Relaxed structures from a DFT study of interstitial H at the intrinsic stacking fault on (111) in Si (Fd-3m)

They can include metastable forms, forms that only their symmetry keeps from distorting, and reference structures, such as a clean host or a free molecule. Many lattices were held, and may come from another functional. Learned potentials proposed many of the starting structures, and made any amorphous part.

A periodic cell with the fault and a point defect at one site (1 H and 192 Si atoms, charge +1), relaxed in r2SCAN:
193
Lattice="11.54 -6.6626 0 0 13.3252 0 0 0 25.1684" pbc="T T T"
Si -0.001 0.378 0.116
Si 5.768 -3.325 2.339
Si 9.608 -3.318 2.346
Si 3.854 0.009 2.344
Si 7.692 0.006 2.341
Si 1.931 3.343 2.346
Si 5.771 3.338 2.338
Si 9.623 3.328 2.347
Si -0.001 6.66 2.34
Si 3.847 6.668 2.34
Si 7.685 6.671 2.344
Si 0 0.03 2.422
Si 1.917 9.993 2.351
Si 7.689 -4.435 3.129
Si 1.938 -1.107 3.127
Si 5.773 -1.107 3.129
Si 9.613 -1.101 3.132
Si 3.851 2.228 3.129
Si 7.691 2.226 3.128
Si 1.926 5.561 3.131
Si 5.767 5.556 3.129
Si 9.602 5.555 3.125
Si 0 8.877 3.131
Si 3.849 8.888 3.129
Si 0 2.265 3.157
Si 7.691 -4.437 5.483
Si 1.923 -1.108 5.484
Si 5.77 -1.107 5.483
Si 9.615 -1.104 5.486
Si -0.001 2.236 5.506
Si 3.848 2.225 5.483
Si 7.693 2.225 5.483
Si 1.924 5.557 5.485
Si 5.769 5.556 5.483
Si 9.616 5.553 5.483
Si -0.001 8.885 5.486
Si 3.846 8.888 5.484
Si 9.614 -5.549 6.265
Si 3.848 -2.218 6.266
Si 7.693 -2.217 6.266
Si 1.925 1.114 6.265
Si 5.77 1.114 6.265
Si 9.615 1.115 6.268
Si 3.847 4.446 6.266
Si 7.691 4.445 6.266
Si -0.001 4.457 6.276
Si 1.924 7.777 6.267
Si 5.769 7.776 6.265
Si 0 11.106 6.264
Si 9.615 -5.552 8.618
Si 3.846 -2.219 8.619
Si 7.692 -2.219 8.619
Si 1.923 1.111 8.619
Si 5.77 1.112 8.618
Si 9.616 1.113 8.62
Si -0.001 4.447 8.626
Si 3.846 4.443 8.619
Si 7.693 4.444 8.619
Si 1.923 7.775 8.62
Si 5.769 7.775 8.618
Si -0.001 11.106 8.618
Si 5.769 -3.33 9.404
Si 9.615 -3.331 9.404
Si -0.001 0.001 9.404
Si 3.847 0.001 9.405
Si 7.693 0.001 9.405
Si 1.924 3.332 9.404
Si 5.77 3.332 9.404
Si 9.616 3.333 9.405
Si 0 6.667 9.409
Si 3.846 6.664 9.405
Si 7.692 6.664 9.405
Si 1.923 9.996 9.405
Si 5.77 -3.332 11.775
Si 9.615 -3.333 11.775
Si 3.847 -0.001 11.776
Si 7.693 -0.001 11.776
Si 1.924 3.329 11.775
Si 5.77 3.33 11.775
Si 9.616 3.331 11.776
Si 0 6.663 11.779
Si 3.847 6.662 11.776
Si 7.693 6.662 11.776
Si 1.923 9.994 11.776
Si 0 13.324 11.775
Si 7.693 -2.222 12.565
Si 1.923 1.108 12.565
Si 5.769 1.109 12.565
Si 9.615 1.11 12.566
Si -0.001 4.439 12.562
Si 3.846 4.44 12.565
Si 7.692 4.44 12.565
Si 1.924 7.772 12.566
Si 5.77 7.772 12.565
Si 9.616 7.771 12.564
Si -0.001 11.103 12.566
Si 3.846 11.103 12.565
Si 7.693 -2.225 14.936
Si 1.923 1.106 14.936
Si 5.769 1.107 14.936
Si 9.616 1.107 14.937
Si 0 4.434 14.931
Si 3.847 4.438 14.936
Si 7.692 4.438 14.936
Si 1.924 7.769 14.936
Si 5.77 7.769 14.936
Si 9.616 7.768 14.936
Si 0 11.101 14.937
Si 3.847 11.1 14.936
Si 9.616 -3.336 15.72
Si 3.846 -0.005 15.722
Si 7.693 -0.004 15.722
Si 1.923 3.327 15.72
Si 5.769 3.327 15.722
Si 9.616 3.328 15.722
Si 0 6.654 15.714
Si 3.847 6.658 15.722
Si 7.694 6.658 15.722
Si 1.924 9.991 15.722
Si 5.77 9.99 15.723
Si 0 13.321 15.723
Si 9.615 -3.339 18.073
Si 3.848 -0.006 18.075
Si 7.693 -0.006 18.074
Si 1.924 3.325 18.073
Si 5.769 3.325 18.075
Si 9.614 3.325 18.075
Si 0 6.644 18.064
Si 3.847 6.656 18.074
Si 7.692 6.656 18.075
Si 1.925 9.987 18.075
Si 5.77 9.988 18.076
Si 0 13.321 18.077
Si 0 8.865 18.833
Si 5.77 -1.117 18.857
Si 9.615 -1.119 18.854
Si 0 2.217 18.855
Si 3.846 2.214 18.857
Si 7.692 2.214 18.857
Si 1.924 5.544 18.855
Si 5.769 5.546 18.857
Si 9.616 5.548 18.858
Si 3.848 8.876 18.857
Si 7.694 8.876 18.858
Si 1.923 12.21 18.857
Si 1.937 -1.117 21.214
Si 5.773 -1.117 21.211
Si 9.614 -1.124 21.209
Si 0 2.224 21.209
Si 3.849 2.212 21.212
Si 7.69 2.211 21.211
Si 1.926 5.54 21.21
Si 5.767 5.545 21.212
Si 9.603 5.547 21.216
Si 0 8.834 21.182
Si 3.851 8.873 21.212
Si 7.691 8.875 21.213
Si 0 11.068 21.918
Si 9.624 -5.553 21.994
Si 7.692 -2.23 21.999
Si 1.917 1.109 21.99
Si 5.769 1.101 22.002
Si 9.609 1.094 21.994
Si 0 4.441 22.001
Si 3.847 4.432 22
Si 7.686 4.43 21.997
Si 1.931 7.758 21.995
Si 5.772 7.763 22.002
Si 3.854 11.093 21.996
Si 11.539 4.061 24.225
Si 9.557 -5.485 24.348
Si 3.856 -2.218 24.348
Si 9.6 1.059 24.349
Si 1.982 1.164 24.344
Si 7.688 4.444 24.348
Si 7.671 -2.212 24.354
Si 5.768 1.114 24.356
Si 0.001 4.445 24.355
Si 3.864 4.449 24.354
Si 1.936 7.732 24.35
Si 5.772 7.772 24.356
H 11.454 5.556 24.739
Si 9.6 -3.281 25.16
Si 3.856 -0.005 25.161
Si 7.671 -0.01 25.155
Si 5.772 3.33 25.153
Si 9.557 3.263 25.161
Si 1.937 3.371 25.159
Si 0.001 6.657 25.154
Si 3.864 6.654 25.154
Si 7.689 6.659 25.161
Si 1.983 9.939 25.166
Si 5.768 9.988 25.153

A periodic cell with the fault and a point defect at one site (1 H and 192 Si atoms, charge +1), relaxed in r2SCAN:
193
Lattice="11.54 -6.6626 0 0 13.3252 0 0 0 25.1684" pbc="T T T"
Si 9.62 -3.338 -0.002
Si 3.917 -0.066 0
Si 5.788 3.324 -0.002
Si 11.491 6.595 -0.001
Si 1.934 3.708 0.123
Si 5.781 -3.324 2.347
Si 9.619 -3.323 2.35
Si 7.702 0.007 2.344
Si 5.787 3.34 2.35
Si 9.625 3.338 2.347
Si 7.705 6.669 2.344
Si 1.933 9.992 2.346
Si 0.017 -0.001 2.353
Si 3.849 -0.001 2.353
Si 1.933 3.37 2.431
Si 0.002 6.675 2.352
Si 3.865 6.676 2.353
Si 7.7 -4.438 3.135
Si 11.537 -4.437 3.131
Si 1.933 -1.116 3.137
Si 5.782 -1.104 3.134
Si 9.623 -1.103 3.135
Si 3.87 2.226 3.131
Si 7.706 2.225 3.135
Si 5.784 5.56 3.135
Si 9.625 5.559 3.134
Si 0.007 8.894 3.137
Si 3.86 8.894 3.137
Si 1.933 5.602 3.168
Si 7.702 -4.437 5.489
Si 1.932 -1.108 5.491
Si 5.779 -1.105 5.489
Si 9.624 -1.105 5.489
Si 0.009 2.224 5.489
Si 3.856 2.224 5.489
Si 7.703 2.225 5.489
Si 1.932 5.571 5.516
Si 5.781 5.557 5.489
Si 9.626 5.558 5.489
Si 0.008 8.89 5.492
Si 3.857 8.891 5.492
Si 9.624 -5.547 6.271
Si 3.857 -2.215 6.273
Si 7.702 -2.217 6.271
Si 1.933 1.114 6.27
Si 5.781 1.115 6.271
Si 9.625 1.115 6.272
Si 0.007 4.447 6.272
Si 3.858 4.447 6.272
Si 7.703 4.446 6.271
Si 1.932 7.791 6.284
Si 5.779 7.778 6.272
Si 0.008 11.11 6.273
Si 9.625 -5.548 8.624
Si 3.855 -2.217 8.626
Si 7.701 -2.217 8.624
Si 1.932 1.114 8.624
Si 5.778 1.114 8.625
Si 9.624 1.114 8.625
Si 0.007 4.444 8.625
Si 3.856 4.444 8.625
Si 7.702 4.445 8.624
Si 1.931 7.781 8.633
Si 5.778 7.776 8.625
Si 0.008 11.109 8.626
Si 5.778 -3.328 9.411
Si 9.624 -3.328 9.411
Si 0.008 0.004 9.411
Si 3.855 0.004 9.411
Si 7.701 0.003 9.41
Si 1.932 3.334 9.41
Si 5.779 3.335 9.411
Si 9.625 3.335 9.411
Si 0.008 6.666 9.41
Si 3.856 6.666 9.41
Si 7.702 6.666 9.41
Si 1.932 10.001 9.416
Si 5.778 -3.33 11.782
Si 9.624 -3.33 11.782
Si 0.008 0.002 11.782
Si 3.855 0.002 11.782
Si 7.702 0.001 11.781
Si 1.931 3.332 11.781
Si 5.779 3.332 11.782
Si 9.625 3.333 11.782
Si 0.007 6.663 11.781
Si 3.856 6.663 11.781
Si 7.702 6.664 11.781
Si 1.932 9.997 11.785
Si 9.624 -5.551 12.571
Si 3.856 -2.219 12.572
Si 7.701 -2.22 12.571
Si 1.931 1.111 12.571
Si 5.778 1.111 12.571
Si 9.625 1.111 12.57
Si 0.008 4.442 12.57
Si 3.854 4.442 12.57
Si 7.701 4.443 12.571
Si 1.931 7.773 12.568
Si 5.778 7.774 12.57
Si 0.007 11.106 12.572
Si 9.625 -5.554 14.942
Si 3.856 -2.222 14.943
Si 7.702 -2.223 14.942
Si 1.932 1.109 14.943
Si 5.78 1.108 14.942
Si 9.625 1.108 14.941
Si 0.009 4.439 14.941
Si 3.856 4.439 14.942
Si 7.702 4.44 14.942
Si 1.932 7.768 14.938
Si 5.779 7.771 14.941
Si 0.008 11.103 14.943
Si 5.78 -3.333 15.728
Si 9.626 -3.334 15.727
Si 0.008 -0.001 15.728
Si 3.856 -0.001 15.728
Si 7.703 -0.002 15.728
Si 1.932 3.329 15.728
Si 5.779 3.329 15.727
Si 9.625 3.329 15.727
Si 0.009 6.66 15.726
Si 3.856 6.66 15.726
Si 7.702 6.66 15.728
Si 1.932 9.988 15.721
Si 5.779 -3.336 18.08
Si 9.624 -3.336 18.08
Si 0.007 -0.005 18.082
Si 3.858 -0.005 18.081
Si 7.703 -0.004 18.081
Si 1.932 3.328 18.082
Si 5.781 3.327 18.081
Si 9.625 3.326 18.08
Si 0.008 6.657 18.079
Si 3.857 6.657 18.079
Si 7.702 6.658 18.081
Si 1.932 9.979 18.071
Si 1.933 12.199 18.843
Si 7.702 -4.447 18.863
Si 5.781 -1.116 18.863
Si 9.626 -1.116 18.863
Si 0.009 2.218 18.863
Si 3.856 2.218 18.863
Si 7.703 2.216 18.863
Si 1.933 5.55 18.86
Si 5.779 5.547 18.863
Si 9.624 5.547 18.863
Si 0.008 8.876 18.861
Si 3.857 8.877 18.861
Si 11.534 -4.446 21.22
Si 5.784 -1.12 21.217
Si 9.624 -1.118 21.218
Si 3.872 2.216 21.22
Si 7.706 2.215 21.217
Si 5.783 5.545 21.218
Si 9.623 5.543 21.217
Si 1.933 5.556 21.215
Si 0.007 8.872 21.215
Si 3.859 8.872 21.215
Si 7.7 8.878 21.217
Si 1.933 12.171 21.193
Si 1.933 1.083 21.927
Si 7.705 -2.23 22.007
Si 5.788 1.1 22.003
Si 9.626 1.102 22.006
Si 0.016 4.442 21.997
Si 3.851 4.442 21.997
Si 7.702 4.433 22.008
Si 1.933 7.773 22.006
Si 5.781 7.765 22.006
Si 9.619 7.762 22.002
Si 0.002 11.09 22
Si 3.864 11.09 22
Si 1.934 0.729 24.232
Si 9.621 -5.553 24.354
Si 7.706 -2.223 24.362
Si 11.491 -2.166 24.351
Si 5.787 1.11 24.354
Si 9.608 1.114 24.36
Si 7.702 4.44 24.362
Si 11.534 4.391 24.355
Si 3.916 4.497 24.35
Si 1.934 7.774 24.361
Si 5.799 7.777 24.36
Si 3.873 11.054 24.355
H 1.928 2.193 24.833
Si 5.8 -3.344 25.161
Si 7.702 -0.006 25.158
Si 11.536 0.041 25.165
Si 9.607 3.318 25.161
Si 3.871 6.703 25.165
Si 7.706 6.657 25.159
Si 1.934 9.986 25.159

A periodic cell with the fault and a point defect at one site (1 H and 192 Si atoms, charge +1), relaxed in r2SCAN:
193
Lattice="11.54 -6.6626 0 0 13.3252 0 0 0 25.1684" pbc="T T T"
Si 11.539 -6.662 2.328
Si 5.764 -3.328 2.325
Si 9.614 -3.328 2.326
Si 3.848 0.001 2.326
Si 7.692 0.001 2.33
Si 1.924 3.334 2.326
Si 5.774 3.335 2.323
Si 9.615 3.329 2.327
Si -0.001 6.657 2.324
Si 3.846 6.663 2.33
Si 7.69 6.664 2.326
Si 1.923 9.992 2.326
Si 7.688 -4.438 3.1
Si 11.539 -4.439 3.103
Si 1.924 -1.111 3.103
Si 5.769 -1.109 3.112
Si 9.615 -1.109 3.112
Si 3.852 2.225 3.097
Si 7.692 2.221 3.112
Si 1.923 5.553 3.112
Si 5.769 5.553 3.112
Si 9.614 5.552 3.104
Si -0.001 8.878 3.099
Si 3.846 8.883 3.113
Si 3.865 2.232 5.447
Si 0 8.864 5.448
Si 7.678 -4.432 5.451
Si 1.93 -1.114 5.456
Si 5.771 -1.109 5.467
Si 9.615 -1.109 5.467
Si 0 2.23 5.457
Si 7.694 2.22 5.467
Si 9.61 5.549 5.457
Si 1.925 5.553 5.467
Si 5.769 5.554 5.467
Si 3.846 8.883 5.467
Si 9.604 -5.544 6.21
Si 3.85 -2.222 6.25
Si 1.939 1.121 6.202
Si 0 4.447 6.249
Si 7.69 4.441 6.25
Si 0 11.088 6.205
Si 7.693 -2.218 6.253
Si 5.772 1.111 6.253
Si 9.615 1.11 6.253
Si 3.847 4.444 6.252
Si 1.925 7.773 6.253
Si 5.769 7.774 6.253
Si 9.557 -5.515 8.564
Si 3.853 -2.223 8.603
Si 7.69 -2.218 8.608
Si 1.985 1.148 8.553
Si 5.772 1.113 8.608
Si 9.616 1.109 8.608
Si 3.849 4.445 8.607
Si 7.687 4.439 8.603
Si 0.001 4.451 8.602
Si 1.924 7.771 8.608
Si 5.767 7.776 8.608
Si 0 11.035 8.556
Si 0.002 0.002 9.001
Si 5.773 -3.332 9.404
Si 9.621 -3.314 9.402
Si 3.856 -0.008 9.402
Si 7.693 0.002 9.402
Si 1.92 3.346 9.401
Si 5.768 3.331 9.404
Si 9.604 3.33 9.402
Si 0 6.668 9.404
Si 3.847 6.664 9.402
Si 7.683 6.653 9.402
Si 1.937 9.992 9.402
H 0.071 -0.018 10.589
Si 5.774 -3.331 11.775
Si 9.621 -3.313 11.775
Si 3.856 -0.008 11.775
Si 7.694 0.003 11.773
Si 1.92 3.346 11.775
Si 5.768 3.332 11.775
Si 9.605 3.33 11.776
Si 0.001 6.669 11.775
Si 3.847 6.665 11.773
Si 7.683 6.654 11.775
Si 1.938 9.993 11.776
Si 0.003 0.002 12.175
Si 9.556 -5.514 12.615
Si 3.854 -2.222 12.579
Si 7.692 -2.216 12.573
Si 1.986 1.149 12.626
Si 5.773 1.113 12.573
Si 9.616 1.11 12.573
Si 3.849 4.447 12.572
Si 7.688 4.44 12.579
Si 0.001 4.452 12.579
Si 1.926 7.772 12.573
Si 5.767 7.775 12.573
Si 0.001 11.035 12.624
Si 7.692 -2.217 14.946
Si 5.774 1.113 14.946
Si 9.617 1.11 14.946
Si 3.85 4.446 14.945
Si 1.925 7.772 14.946
Si 5.769 7.776 14.946
Si 9.605 -5.542 14.987
Si 3.849 -2.219 14.951
Si 1.941 1.122 14.994
Si 0.001 4.445 14.951
Si 7.694 4.443 14.951
Si 0.002 11.089 14.993
Si 5.773 -3.33 15.736
Si 9.616 -3.316 15.747
Si 0.002 0.002 15.748
Si 7.695 0.002 15.735
Si 1.927 3.348 15.75
Si 5.77 3.333 15.736
Si 9.607 3.324 15.75
Si 0.001 6.666 15.736
Si 3.848 6.665 15.735
Si 7.683 6.66 15.747
Si 1.936 9.987 15.75
Si 3.862 -0.003 15.75
Si 5.77 -3.33 18.09
Si 9.616 -3.326 18.098
Si 0 0.002 18.1
Si 3.851 0.001 18.1
Si 7.693 0.002 18.089
Si 1.925 3.338 18.1
Si 5.77 3.333 18.09
Si 9.613 3.33 18.1
Si 0 6.665 18.09
Si 3.847 6.664 18.089
Si 7.69 6.664 18.098
Si 1.927 9.992 18.1
Si 7.692 -4.439 18.874
Si 1.926 -1.11 18.875
Si 5.774 -1.111 18.876
Si 9.616 -1.105 18.875
Si 0 2.226 18.874
Si 3.848 2.224 18.875
Si 7.69 2.22 18.876
Si 1.924 5.558 18.876
Si 5.767 5.552 18.875
Si 9.615 5.553 18.875
Si 0 8.884 18.875
Si 3.85 8.883 18.876
Si 7.692 -4.44 21.228
Si 1.922 -1.109 21.228
Si 5.77 -1.11 21.229
Si 9.615 -1.108 21.228
Si -0.001 2.223 21.228
Si 3.847 2.223 21.228
Si 7.691 2.221 21.228
Si 1.923 5.555 21.228
Si 5.768 5.553 21.228
Si 9.616 5.554 21.228
Si -0.001 8.884 21.229
Si 3.847 8.884 21.229
Si 9.616 -5.55 22.008
Si 3.846 -2.22 22.007
Si 7.693 -2.219 22.009
Si 1.923 1.112 22.008
Si 5.769 1.111 22.01
Si 9.615 1.112 22.01
Si -0.001 4.444 22.006
Si 3.846 4.443 22.009
Si 7.693 4.443 22.006
Si 1.923 7.775 22.01
Si 5.77 7.774 22.01
Si -0.001 11.105 22.009
Si 9.615 -5.551 24.362
Si 3.844 -2.22 24.359
Si 7.691 -2.219 24.362
Si 11.539 -2.221 24.359
Si 1.922 1.111 24.362
Si 5.769 1.111 24.363
Si 9.615 1.111 24.363
Si 3.846 4.443 24.362
Si 7.693 4.443 24.359
Si 11.539 4.442 24.362
Si 1.922 7.773 24.363
Si 5.768 7.774 24.363
Si 11.538 -6.662 25.142
Si 5.767 -3.329 25.141
Si 9.615 -3.329 25.141
Si 3.846 0.001 25.141
Si 7.692 0.001 25.145
Si 11.539 -0.002 25.14
Si 1.922 3.333 25.141
Si 5.771 3.334 25.14
Si 9.615 3.332 25.142
Si 3.846 6.663 25.144
Si 7.691 6.663 25.142
Si 1.923 9.994 25.142

A periodic cell with the fault and a point defect at one site (1 H and 192 Si atoms, charge +1), relaxed in r2SCAN:
193
Lattice="11.54 -6.6626 0 0 13.3252 0 0 0 25.1684" pbc="T T T"
Si 5.775 -3.333 2.336
Si 9.62 -3.332 2.333
Si 0.003 0 2.333
Si 3.851 0 2.329
Si 7.697 0.001 2.333
Si 1.926 3.33 2.333
Si 5.776 3.333 2.329
Si 9.621 3.333 2.333
Si 0.003 6.659 2.329
Si 3.849 6.662 2.333
Si 7.697 6.663 2.333
Si 1.927 9.993 2.329
Si 7.7 -4.444 3.12
Si 1.928 -1.111 3.11
Si 5.774 -1.111 3.114
Si 9.62 -1.111 3.114
Si 0.002 2.22 3.117
Si 3.854 2.222 3.107
Si 7.698 2.222 3.114
Si 1.926 5.55 3.114
Si 5.774 5.552 3.114
Si 9.62 5.554 3.117
Si 0.005 8.88 3.107
Si 3.85 8.883 3.114
Si 7.703 -4.446 5.479
Si 1.932 -1.114 5.463
Si 5.775 -1.112 5.468
Si 9.621 -1.112 5.468
Si 0.006 2.22 5.473
Si 3.861 2.223 5.459
Si 7.701 2.221 5.468
Si 1.929 5.548 5.469
Si 9.622 5.55 5.472
Si 5.775 5.552 5.468
Si 0.007 8.872 5.459
Si 3.852 8.882 5.468
Si 3.854 -2.223 6.25
Si 1.939 1.112 6.232
Si 5.779 1.11 6.249
Si 1.93 7.768 6.249
Si 0.009 11.092 6.232
Si 9.629 -5.558 6.268
Si 7.698 -2.222 6.251
Si 9.623 1.108 6.25
Si 0.004 4.441 6.252
Si 3.853 4.44 6.25
Si 7.697 4.442 6.252
Si 5.775 7.772 6.251
Si 9.625 -5.555 8.633
Si 3.854 -2.224 8.602
Si 7.693 -2.221 8.603
Si 1.96 1.118 8.58
Si 5.785 1.11 8.601
Si 9.625 1.107 8.603
Si 0.005 4.444 8.606
Si 3.855 4.439 8.603
Si 7.695 4.439 8.606
Si 1.932 7.762 8.602
Si 5.771 7.775 8.603
Si 0.013 11.071 8.58
Si 0.045 -0.024 9.32
Si 5.774 -3.332 9.397
Si 9.618 -3.326 9.391
Si 3.867 -0.003 9.389
Si 7.703 0 9.395
Si 1.929 3.332 9.388
Si 5.775 3.328 9.398
Si 9.62 3.329 9.388
Si 0.007 6.662 9.398
Si 3.853 6.657 9.395
Si 7.691 6.662 9.391
Si 1.937 9.98 9.389
Si 0.337 -0.192 11.648
Si 5.767 -3.328 11.769
Si 9.594 -3.243 11.758
Si 3.896 -0.007 11.761
Si 7.697 0.025 11.766
Si 11.537 -0.001 11.77
Si 1.923 3.34 11.757
Si 5.771 3.337 11.77
Si 9.611 3.331 11.757
Si 7.608 6.641 11.758
Si 3.829 6.65 11.766
Si 1.956 9.958 11.761
H 10.577 -6.104 12.163
Si 3.851 -2.222 12.573
Si 7.662 -2.181 12.581
Si 2.01 1.135 12.584
Si 5.789 1.126 12.576
Si 9.621 1.114 12.572
Si 0.007 4.445 12.585
Si 3.847 4.439 12.572
Si 7.695 4.436 12.585
Si 1.921 7.751 12.576
Si 5.722 7.783 12.581
Si 0.023 11.02 12.584
Si 9.282 -5.357 12.694
Si 3.844 -2.217 14.945
Si 5.765 1.119 14.946
Si 9.611 1.114 14.944
Si 3.843 4.448 14.943
Si 1.915 7.776 14.946
Si 9.574 -5.526 15.022
Si 7.681 -2.204 14.953
Si 11.538 -2.216 14.954
Si 1.927 1.114 14.951
Si 7.69 4.444 14.954
Si 5.751 7.779 14.953
Si 0 11.102 14.951
Si 11.534 -6.657 15.71
Si 5.764 -3.326 15.739
Si 3.847 0 15.739
Si 7.686 0.014 15.74
Si 11.533 0.007 15.738
Si 1.923 3.338 15.736
Si 5.763 3.337 15.738
Si 9.613 3.332 15.736
Si 3.833 6.665 15.74
Si 1.925 9.997 15.739
Si 9.605 -3.295 15.762
Si 7.658 6.658 15.762
Si 11.529 -6.654 18.075
Si 5.764 -3.326 18.093
Si 9.609 -3.317 18.11
Si 3.843 0.004 18.091
Si 7.688 0.007 18.093
Si 11.535 0.005 18.092
Si 1.921 3.334 18.09
Si 5.765 3.336 18.092
Si 9.614 3.335 18.09
Si 3.839 6.666 18.093
Si 7.679 6.664 18.11
Si 1.92 9.997 18.091
Si 7.686 -4.436 18.879
Si 11.536 -4.437 18.87
Si 1.915 -1.104 18.864
Si 5.766 -1.106 18.874
Si 9.611 -1.097 18.883
Si 3.843 2.224 18.873
Si 7.689 2.227 18.874
Si 11.537 2.225 18.874
Si 1.917 5.555 18.873
Si 5.757 5.553 18.883
Si 9.612 5.556 18.869
Si 3.843 8.887 18.874
Si 7.69 -4.438 21.232
Si 11.538 -4.441 21.225
Si 1.918 -1.106 21.222
Si 5.768 -1.107 21.228
Si 9.613 -1.104 21.235
Si 3.844 2.223 21.228
Si 7.692 2.225 21.228
Si 11.538 2.224 21.228
Si 1.92 5.554 21.228
Si 5.764 5.554 21.235
Si 9.616 5.556 21.225
Si 3.844 8.886 21.228
Si 9.615 -5.549 22.009
Si 3.843 -2.217 22.007
Si 7.691 -2.217 22.013
Si 11.537 -2.219 22.009
Si 1.921 1.113 22.009
Si 5.769 1.114 22.009
Si 9.615 1.117 22.013
Si 3.842 4.443 22.013
Si 7.692 4.446 22.009
Si 11.538 4.445 22.009
Si 1.921 7.775 22.009
Si 5.767 7.776 22.013
Si 9.617 -5.551 24.364
Si 3.847 -2.219 24.362
Si 7.693 -2.219 24.367
Si 1.923 1.111 24.364
Si 5.771 1.113 24.363
Si 9.617 1.114 24.367
Si 0 4.441 24.363
Si 3.845 4.442 24.367
Si 7.695 4.445 24.363
Si 1.923 7.774 24.363
Si 5.77 7.775 24.367
Si 0.001 11.107 24.364
Si 5.771 -3.33 25.148
Si 9.617 -3.33 25.147
Si 0.001 0.002 25.146
Si 3.848 0.001 25.144
Si 7.694 0.002 25.147
Si 1.923 3.331 25.147
Si 5.772 3.334 25.144
Si 9.618 3.335 25.147
Si 0.001 6.662 25.144
Si 3.847 6.663 25.147
Si 7.694 6.665 25.147
Si 1.924 9.995 25.144
